Relaxed crystal structures

TiRhAs (Pnma), relaxed in LDA:
{"group": "Pnma", "cell": {"a": 6.246, "b": 3.772, "c": 7.296}, "sites": [["Ti", "4c", 0.0319, 0.25, 0.1829], ["Rh", "4c", 0.143, 0.25, 0.5629], ["As", "4c", 0.2476, 0.25, 0.8781]]}

ErRhGa (Pnma), relaxed in r2SCAN:
{"group": "Pnma", "cell": {"a": 6.708, "b": 4.253, "c": 7.711}, "sites": [["Er", "4c", 0.029, 0.25, 0.1863], ["Rh", "4c", 0.2662, 0.25, 0.8859], ["Ga", "4c", 0.1518, 0.25, 0.5666]]}

NdRhGe (Pnma), relaxed in r2SCAN:
{"group": "Pnma", "cell": {"a": 7.275, "b": 4.464, "c": 7.353}, "sites": [["Nd", "4c", 0.014, 0.25, 0.1865], ["Rh", "4c", 0.3527, 0.25, 0.9276], ["Ge", "4c", 0.1992, 0.25, 0.6042]]}

NdRhZn (Pnma), relaxed in r2SCAN:
{"group": "Pnma", "cell": {"a": 7.074, "b": 4.108, "c": 8.193}, "sites": [["Nd", "4c", 0.0365, 0.25, 0.1877], ["Rh", "4c", 0.262, 0.25, 0.8814], ["Zn", "4c", 0.1379, 0.25, 0.5634]]}
